Relaxed structures: Ir(001) on BaSO4(001) (baryte structure)

The metal film is strained to fit the substrate, and the learned potential PET-MAD placed it. DFT then relaxed the substrate's upper half and the film's two nearest planes, with the rest of the film rigid.

The interface (16 Ba, 52 Ir, 64 O and 16 S atoms), relaxed in r2SCAN+rVV10:
148
Lattice="-8.8478 0 0 0 -10.8158 0 0 0 32.5581" pbc="T T F"
O -7.122 -9.705 5.5
O -7.122 -4.297 5.5
O -0.708 -9.938 5.826
O -0.708 -4.53 5.826
S -8.257 -9.703 6.445
O -3.685 -8.31 6.386
Ba -6.027 -6.941 6.413
S -8.257 -4.295 6.445
O -3.685 -2.902 6.386
Ba -6.027 -1.533 6.413
O -3.839 -10.748 6.521
O -3.839 -5.34 6.521
O -8.248 -8.393 7.187
O -8.248 -2.985 7.187
S -3.863 -9.478 7.285
S -3.863 -4.07 7.285
O -8.02 -10.789 7.463
Ba -1.658 -6.74 7.543
O -8.02 -5.381 7.463
Ba -1.658 -1.332 7.543
O -5.173 -9.342 7.966
O -5.173 -3.934 7.966
O -2.744 -9.494 8.265
O -2.744 -4.087 8.265
O -6.094 -6.755 9.077
O -6.094 -1.347 9.077
O -3.669 -6.796 9.445
O -3.669 -1.388 9.445
Ba -7.23 -9.484 9.808
Ba -7.23 -4.077 9.808
O -0.707 -7.947 10
O -0.738 -5.544 10.01
O -0.707 -2.539 10
O -0.738 -0.137 10.01
S -4.996 -6.771 10.074
S -4.996 -1.364 10.074
O -5.162 -7.97 10.94
S -0.574 -6.747 10.877
O -5.129 -5.561 10.929
O -5.162 -2.562 10.94
S -0.574 -1.339 10.877
O -5.129 -0.153 10.929
Ba -2.798 -9.446 11.076
Ba -2.798 -4.038 11.076
O -8.092 -6.733 11.498
O -8.092 -1.325 11.498
O -1.666 -6.76 11.875
O -1.666 -1.352 11.875
O -7.193 -9.428 12.635
O -7.175 -4.053 12.641
O -0.767 -9.482 13.005
O -0.752 -4.049 12.995
Ba -6.059 -6.758 13.433
Ba -6.068 -1.344 13.361
O -3.677 -8.231 13.527
O -3.711 -5.247 13.534
O -3.744 -10.638 13.586
S -8.286 -9.459 13.631
S -8.275 -4.044 13.631
O -3.742 -2.838 13.568
S -3.849 -9.409 14.421
S -3.849 -4.056 14.418
O -8.116 -10.666 14.49
O -8.165 -8.261 14.515
O -8.137 -5.241 14.513
O -8.133 -2.836 14.495
Ba -1.643 -1.328 14.629
Ba -1.637 -6.729 14.656
O -5.169 -9.344 15.059
O -5.152 -4.09 15.093
O -2.742 -9.418 15.407
O -2.717 -4.053 15.375
O -5.921 -1.309 16.077
O -6.198 -6.732 16.288
O -3.746 -6.744 16.468
O -3.537 -1.378 16.674
Ba -7.135 -9.481 16.973
Ba -7.179 -4.019 16.999
O -0.739 -0.086 17.037
O -0.786 -5.529 17.141
O -0.703 -2.506 17.098
S -5.026 -6.727 17.211
S -4.933 -1.325 17.179
O -0.558 -7.92 17.382
S -0.411 -1.27 17.874
O -5.1 -5.495 18.036
O -5.167 -2.528 18.012
O -5.091 -0.09 17.979
Ba -2.853 -9.451 18.146
O -5.109 -7.938 18.066
S -0.652 -6.64 18.114
Ba -2.893 -3.92 18.094
O -7.863 -1.238 18.28
O -1.894 -6.665 18.949
O -8.274 -6.399 18.918
O -1.368 -1.25 19.038
Ir -2.233 -7.033 21.118
Ir -8.105 -6.14 21.089
Ir -0.752 -1.181 21.123
Ir -4.148 -10.342 21.249
Ir -1.432 -9.5 21.226
Ir -7.567 -8.701 21.213
Ir -4.858 -7.858 21.213
Ir -5.501 -5.337 21.204
Ir -0.089 -3.688 21.2
Ir -6.206 -2.849 21.204
Ir -6.864 -0.353 21.2
Ir -2.806 -4.485 21.279
Ir -3.527 -2.017 21.267
Ir -8.594 -10.35 23.019
Ir -5.886 -9.511 23.046
Ir -3.097 -8.647 23.02
Ir -0.427 -7.836 23.009
Ir -6.58 -7.024 23.028
Ir -3.814 -6.18 23.036
Ir -1.052 -5.343 23.007
Ir -7.25 -4.529 23.017
Ir -1.752 -2.836 23.034
Ir -7.942 -2.031 23.005
Ir -2.438 -0.341 23.041
Ir -4.536 -3.692 23.06
Ir -5.223 -1.196 23.061
Ir -4.165 -10.338 24.963
Ir -1.443 -9.506 24.963
Ir -7.568 -8.674 24.963
Ir -4.846 -7.842 24.963
Ir -2.124 -7.01 24.963
Ir -8.249 -6.178 24.963
Ir -5.527 -5.346 24.963
Ir -2.804 -4.514 24.963
Ir -0.082 -3.682 24.963
Ir -6.207 -2.85 24.963
Ir -3.485 -2.018 24.963
Ir -0.762 -1.186 24.963
Ir -6.888 -0.354 24.963
Ir -8.589 -10.338 26.881
Ir -5.867 -9.506 26.881
Ir -3.144 -8.674 26.881
Ir -0.422 -7.842 26.881
Ir -6.547 -7.01 26.881
Ir -3.825 -6.178 26.881
Ir -1.103 -5.346 26.881
Ir -7.228 -4.514 26.881
Ir -4.506 -3.682 26.881
Ir -1.783 -2.85 26.881
Ir -7.909 -2.018 26.881
Ir -5.186 -1.186 26.881
Ir -2.464 -0.354 26.881

The substrate's slab alone (16 Ba, 64 O and 16 S atoms), relaxed in r2SCAN+rVV10:
96
Lattice="-8.8478 0 0 0 -10.8158 0 0 0 32.5581" pbc="T T F"
O -7.122 -9.705 5.5
O -7.122 -4.297 5.5
O -0.708 -9.938 5.826
O -0.708 -4.53 5.826
S -8.257 -9.703 6.445
O -3.685 -8.31 6.386
Ba -6.027 -6.941 6.413
S -8.257 -4.295 6.445
O -3.685 -2.902 6.386
Ba -6.027 -1.533 6.413
O -3.839 -10.748 6.521
O -3.839 -5.34 6.521
O -8.248 -8.393 7.187
O -8.248 -2.985 7.187
S -3.863 -9.478 7.285
S -3.863 -4.07 7.285
O -8.02 -10.789 7.463
Ba -1.658 -6.74 7.543
O -8.02 -5.381 7.463
Ba -1.658 -1.332 7.543
O -5.173 -9.342 7.966
O -5.173 -3.934 7.966
O -2.744 -9.494 8.265
O -2.744 -4.087 8.265
O -6.094 -6.755 9.077
O -6.094 -1.347 9.077
O -3.669 -6.796 9.445
O -3.669 -1.388 9.445
Ba -7.23 -9.484 9.808
Ba -7.23 -4.077 9.808
O -0.707 -7.947 10
O -0.738 -5.544 10.01
O -0.707 -2.539 10
O -0.738 -0.137 10.01
S -4.996 -6.771 10.074
S -4.996 -1.364 10.074
O -5.162 -7.97 10.94
S -0.574 -6.747 10.877
O -5.129 -5.561 10.929
O -5.162 -2.562 10.94
S -0.574 -1.339 10.877
O -5.129 -0.153 10.929
Ba -2.798 -9.446 11.076
Ba -2.798 -4.038 11.076
O -8.092 -6.733 11.498
O -8.092 -1.325 11.498
O -1.666 -6.76 11.875
O -1.666 -1.352 11.875
O -7.182 -9.464 12.606
O -7.182 -4.056 12.606
O -0.757 -9.49 12.979
O -0.757 -4.082 12.979
Ba -6.053 -6.772 13.403
Ba -6.053 -1.364 13.403
O -3.689 -8.247 13.538
O -3.689 -2.839 13.538
O -3.723 -10.657 13.551
S -8.276 -9.474 13.602
O -3.723 -5.249 13.551
S -8.276 -4.066 13.602
S -3.856 -9.445 14.405
S -3.856 -4.037 14.405
O -8.114 -10.675 14.473
O -8.145 -8.272 14.477
O -8.114 -5.267 14.473
O -8.145 -2.864 14.477
Ba -1.621 -6.733 14.673
Ba -1.621 -1.325 14.673
O -5.182 -9.419 15.034
O -5.182 -4.011 15.034
O -2.758 -9.461 15.402
O -2.758 -4.053 15.402
O -6.11 -6.722 16.214
O -6.11 -1.314 16.214
O -3.682 -6.872 16.513
O -3.682 -1.464 16.513
Ba -7.196 -9.474 16.936
Ba -7.196 -4.066 16.936
O -0.833 -5.422 17.023
O -0.833 -0.014 17.023
S -4.991 -6.737 17.193
S -4.991 -1.329 17.193
O -0.616 -7.823 17.269
O -0.616 -2.415 17.269
S -0.597 -6.521 18.027
O -5.016 -5.466 17.956
S -0.597 -1.113 18.027
O -5.016 -0.058 17.956
Ba -2.829 -9.275 18.065
O -5.168 -7.904 18.093
Ba -2.829 -3.867 18.065
O -5.168 -2.496 18.093
O -8.141 -6.303 18.643
O -8.141 -0.896 18.643
O -1.727 -6.524 18.977
O -1.727 -1.117 18.977

The strained film alone (52 Ir atoms), relaxed in r2SCAN+rVV10:
52
Lattice="-8.8478 0 0 0 -10.8158 0 0 0 32.5581" pbc="T T F"
Ir -3.685 -10.364 21.299
Ir -0.962 -9.532 21.299
Ir -7.088 -8.7 21.299
Ir -4.365 -7.868 21.299
Ir -1.643 -7.036 21.299
Ir -7.768 -6.204 21.299
Ir -5.046 -5.372 21.299
Ir -2.324 -4.54 21.299
Ir -8.449 -3.708 21.299
Ir -5.727 -2.876 21.299
Ir -3.004 -2.044 21.299
Ir -0.282 -1.212 21.299
Ir -6.407 -0.38 21.299
Ir -8.107 -10.364 23.119
Ir -5.385 -9.532 23.119
Ir -2.663 -8.7 23.119
Ir -8.788 -7.868 23.119
Ir -6.066 -7.036 23.119
Ir -3.343 -6.204 23.119
Ir -0.621 -5.372 23.119
Ir -6.746 -4.54 23.119
Ir -4.024 -3.708 23.119
Ir -1.301 -2.876 23.119
Ir -7.427 -2.044 23.119
Ir -4.704 -1.212 23.119
Ir -1.982 -0.381 23.119
Ir -3.684 -10.363 25.052
Ir -0.961 -9.531 25.052
Ir -7.087 -8.699 25.052
Ir -4.364 -7.867 25.052
Ir -1.642 -7.035 25.052
Ir -7.767 -6.203 25.052
Ir -5.045 -5.371 25.052
Ir -2.322 -4.539 25.052
Ir -8.448 -3.707 25.052
Ir -5.725 -2.875 25.052
Ir -3.003 -2.043 25.052
Ir -0.281 -1.211 25.052
Ir -6.406 -0.379 25.052
Ir -8.107 -10.363 26.969
Ir -5.385 -9.531 26.969
Ir -2.663 -8.699 26.969
Ir -8.788 -7.867 26.969
Ir -6.066 -7.035 26.969
Ir -3.343 -6.203 26.969
Ir -0.621 -5.371 26.969
Ir -6.746 -4.539 26.969
Ir -4.024 -3.707 26.969
Ir -1.301 -2.875 26.969
Ir -7.427 -2.043 26.969
Ir -4.704 -1.211 26.969
Ir -1.982 -0.379 26.969
